Relaxed structures: P4/nmm PrSF(001) on P42/m PdS(001)

5 cells of PrSF(001) on 2 of PdS(001), with [2-10] along [110]; the film is strained by +2.7% and +2.7% in the plane and −2.9% along its normal. The learned potential PET-MAD placed the film on the substrate, for up to three pairs of terminations. DFT then relaxed up to 6 Å on each side of the interface, with the rest of the substrate held and the rest of the film rigid, and the same atoms of each slab alone.

The interface (30 F, 56 Pd, 30 Pr and 86 S atoms), relaxed in r2SCAN+rVV10:
202
Lattice="6.4478 6.4478 0 -6.4478 6.4478 0 0 0 56" pbc="T T F"
Pd -2.421 5.807 6.686
Pd 3.247 3.256 7.046
Pd -3.042 3.174 7.101
S -0.838 4.191 7.109
S 2.305 5.372 7.276
S -4.455 5.189 7.404
Pd 0.211 6.353 7.437
S 4.331 7.507 7.376
Pd -0.005 0.051 7.504
S -1.879 7.766 7.556
S 1.319 1.99 7.663
S 1.331 8.425 7.668
S -1.201 10.928 7.661
Pd 0.001 3.245 9.102
Pd 3.51 4.945 9.246
Pd 0.03 9.654 9.184
Pd -3.1 4.891 9.281
Pd 3.013 7.947 9.277
Pd -3.446 8.016 9.302
S 1.186 2.03 10.726
S -1.254 4.435 10.674
S -1.199 10.885 10.745
S 1.229 8.422 10.752
Pd -0.014 6.425 10.885
Pd -6.44 6.451 10.909
S 1.987 5.209 11.023
S -4.461 5.212 11.069
S -1.981 7.683 11.061
S 4.48 7.674 11.058
Pd -1.661 3.022 12.549
Pd 1.661 3.426 12.549
Pd -3.224 6.448 12.549
Pd 3.224 6.448 12.549
Pd -1.661 9.47 12.549
Pd 1.661 9.874 12.549
S -4.464 5.201 14.063
S 1.984 5.201 14.063
S -1.984 7.695 14.063
S 4.464 7.695 14.063
Pd 0 0 14.202
Pd 0 6.448 14.202
S 1.247 1.984 14.341
S -1.247 4.464 14.341
S 1.247 8.431 14.341
S -1.247 10.912 14.341
Pd 0 3.224 15.856
Pd -3.022 4.787 15.856
Pd 3.426 4.787 15.856
Pd -3.426 8.108 15.856
Pd 3.022 8.108 15.856
Pd 0 9.672 15.856
S 1.247 1.984 17.371
S -1.247 4.464 17.371
S 1.247 8.431 17.371
S -1.247 10.912 17.371
Pd 0 0 17.51
Pd 0 6.448 17.51
S -4.464 5.201 17.649
S 1.984 5.201 17.649
S -1.984 7.695 17.649
S 4.464 7.695 17.649
Pd -1.661 3.022 19.164
Pd 1.661 3.426 19.164
Pd -3.224 6.448 19.164
Pd 3.224 6.448 19.164
Pd -1.661 9.47 19.164
Pd 1.661 9.874 19.164
S -4.464 5.201 20.679
S 1.984 5.201 20.679
S -1.984 7.695 20.679
S 4.464 7.695 20.679
Pd 0 0 20.818
Pd 0 6.448 20.818
S 1.247 1.984 20.957
S -1.247 4.464 20.957
S 1.247 8.431 20.957
S -1.247 10.912 20.957
Pd 0 3.224 22.472
Pd -3.022 4.787 22.472
Pd 3.426 4.787 22.472
Pd -3.426 8.108 22.472
Pd 3.022 8.108 22.472
Pd 0 9.672 22.472
S 1.255 1.982 23.965
S -1.244 4.49 23.973
S 1.25 8.442 24
S -1.243 10.904 24.002
Pd -6.436 6.45 24.141
Pd -0.015 6.476 24.098
S 1.975 5.252 24.206
S 4.479 7.727 24.242
S -4.451 5.192 24.303
S -2.008 7.685 24.317
Pd 1.614 3.498 25.684
Pd 3.188 6.499 25.728
Pd -1.689 3.085 25.773
Pd -1.637 9.469 25.813
Pd 1.632 9.879 25.828
Pd -3.216 6.427 25.865
S 1.941 5.256 27.247
Pd 6.411 6.451 27.235
S 4.424 7.725 27.235
S 1.138 2.021 27.383
S -4.546 5.158 27.357
S -2.036 7.742 27.38
Pd -0.04 6.451 27.479
S -1.385 11.019 27.529
S -1.27 4.482 27.584
S 1.205 8.506 27.743
Pd -3.61 8.783 28.817
Pd 0.245 3.362 28.943
Pd 3.064 7.883 29.069
Pr 0.372 10.569 29.651
S 4.913 7.089 30.534
S -2.375 9.455 30.714
S -3.774 5.627 30.777
S 1.483 8.13 30.848
S 0.079 4.404 30.978
Pr 1.34 1.647 31.772
Pr -2.555 3.106 31.84
Pr 2.757 5.579 31.788
Pr -1.217 6.947 31.767
F -0.591 2.369 33.197
F 2.052 3.591 33.182
F 0.767 6.242 33.22
F -3.155 7.55 33.195
F 3.324 7.528 33.248
F -1.841 5.032 33.251
F 4.476 5.002 33.276
F -5.76 6.404 33.252
F -0.598 8.665 33.267
F 2.134 10.079 33.336
Pr 0.091 4.318 34.826
Pr -3.844 5.594 34.77
Pr 5.244 6.862 34.786
Pr 1.356 8.213 34.772
Pr -2.447 9.485 34.772
S 1.372 1.736 35.589
S -2.497 3.025 35.589
S 2.661 5.605 35.589
S -1.207 6.894 35.589
S 0.082 10.763 35.589
S 0.083 4.315 37.661
S -3.786 5.604 37.661
S 5.241 6.894 37.661
S 1.372 8.183 37.661
S -2.497 9.473 37.661
Pr 1.371 1.736 38.455
Pr -2.497 3.025 38.455
Pr 2.661 5.604 38.455
Pr -1.208 6.894 38.455
Pr 0.082 10.762 38.455
F -0.563 2.381 39.989
F 2.016 3.67 39.992
F -1.852 4.96 39.992
F 4.595 4.96 39.989
F -5.721 6.25 39.992
F 0.726 6.249 39.989
F -3.142 7.539 39.989
F 3.306 7.539 39.992
F -0.563 8.829 39.992
F 2.016 10.118 39.989
Pr 0.082 4.316 41.524
Pr -3.787 5.605 41.524
Pr 5.24 6.895 41.524
Pr 1.372 8.184 41.524
Pr -2.497 9.474 41.524
S 1.372 1.736 42.319
S -2.497 3.025 42.319
S 2.661 5.605 42.319
S -1.207 6.894 42.319
S 0.082 10.763 42.319
S 0.083 4.315 44.391
S -3.786 5.604 44.391
S 5.241 6.894 44.391
S 1.372 8.183 44.391
S -2.497 9.473 44.391
Pr 1.369 1.733 45.204
Pr -2.5 3.023 45.204
Pr 2.659 5.602 45.204
Pr -1.21 6.892 45.204
Pr 0.079 10.76 45.204
F -0.562 2.377 46.789
F 2.023 3.671 46.791
F -1.846 4.96 46.791
F 4.596 4.957 46.789
F -5.715 6.25 46.791
F 0.727 6.246 46.789
F -3.141 7.536 46.789
F 3.312 7.54 46.791
F -0.557 8.829 46.791
F 2.017 10.115 46.789
Pr 0.085 4.315 48.387
Pr -3.784 5.605 48.387
Pr 5.243 6.894 48.387
Pr 1.374 8.184 48.387
Pr -2.494 9.474 48.387
S 1.375 1.742 49.267
S -2.494 3.031 49.267
S 2.664 5.611 49.267
S -1.204 6.9 49.267
S 0.085 10.769 49.267

The strained slab of P4/nmm PrSF(001) alone (30 F, 30 Pr and 30 S atoms), relaxed in r2SCAN+rVV10:
90
Lattice="6.4478 6.4478 0 -6.4478 6.4478 0 0 0 32" pbc="T T F"
S 0.1 4.349 6.843
S -3.769 5.638 6.843
S 5.258 6.928 6.843
S 1.39 8.218 6.843
S -2.479 9.507 6.843
Pr 1.39 1.769 7.725
Pr -2.479 3.059 7.725
Pr 2.679 5.638 7.725
Pr -1.19 6.928 7.725
Pr 0.1 10.796 7.725
F -0.544 2.414 9.267
F 2.035 3.704 9.267
F -1.834 4.993 9.267
F 4.614 4.993 9.267
F -5.703 6.283 9.267
F 0.745 6.283 9.267
F -3.124 7.573 9.267
F 3.324 7.572 9.267
F -0.545 8.862 9.267
F 2.035 10.152 9.267
Pr 0.1 4.349 10.795
Pr -3.769 5.638 10.795
Pr 5.258 6.928 10.795
Pr 1.39 8.217 10.795
Pr -2.479 9.507 10.795
S 1.39 1.77 11.598
S -2.479 3.059 11.598
S 2.679 5.638 11.598
S -1.189 6.928 11.598
S 0.1 10.797 11.598
S 0.101 4.348 13.67
S -3.768 5.638 13.67
S 5.259 6.928 13.67
S 1.39 8.217 13.67
S -2.479 9.507 13.67
Pr 1.39 1.769 14.464
Pr -2.479 3.059 14.464
Pr 2.679 5.638 14.464
Pr -1.19 6.928 14.464
Pr 0.1 10.796 14.464
F -0.545 2.414 15.998
F 2.035 3.704 16.001
F -1.834 4.994 16.001
F 4.613 4.994 15.998
F -5.703 6.283 16.001
F 0.744 6.283 15.998
F -3.124 7.573 15.998
F 3.324 7.573 16.001
F -0.545 8.863 16.001
F 2.034 10.152 15.998
Pr 0.1 4.35 17.533
Pr -3.769 5.639 17.533
Pr 5.258 6.929 17.533
Pr 1.39 8.218 17.533
Pr -2.479 9.508 17.533
S 1.39 1.77 18.328
S -2.479 3.059 18.328
S 2.679 5.638 18.328
S -1.189 6.928 18.328
S 0.1 10.797 18.328
S 0.101 4.348 20.401
S -3.768 5.638 20.401
S 5.259 6.928 20.401
S 1.39 8.217 20.401
S -2.479 9.507 20.401
Pr 1.387 1.767 21.214
Pr -2.482 3.057 21.214
Pr 2.677 5.636 21.214
Pr -1.192 6.925 21.214
Pr 0.097 10.794 21.214
F -0.544 2.411 22.799
F 2.041 3.705 22.8
F -1.828 4.994 22.8
F 4.614 4.99 22.799
F -5.697 6.284 22.8
F 0.746 6.28 22.799
F -3.123 7.569 22.799
F 3.33 7.573 22.8
F -0.539 8.863 22.8
F 2.035 10.149 22.799
Pr 0.103 4.349 24.396
Pr -3.766 5.639 24.396
Pr 5.261 6.928 24.396
Pr 1.392 8.218 24.396
Pr -2.476 9.508 24.396
S 1.393 1.776 25.276
S -2.476 3.065 25.276
S 2.682 5.644 25.276
S -1.186 6.934 25.276
S 0.103 10.803 25.276
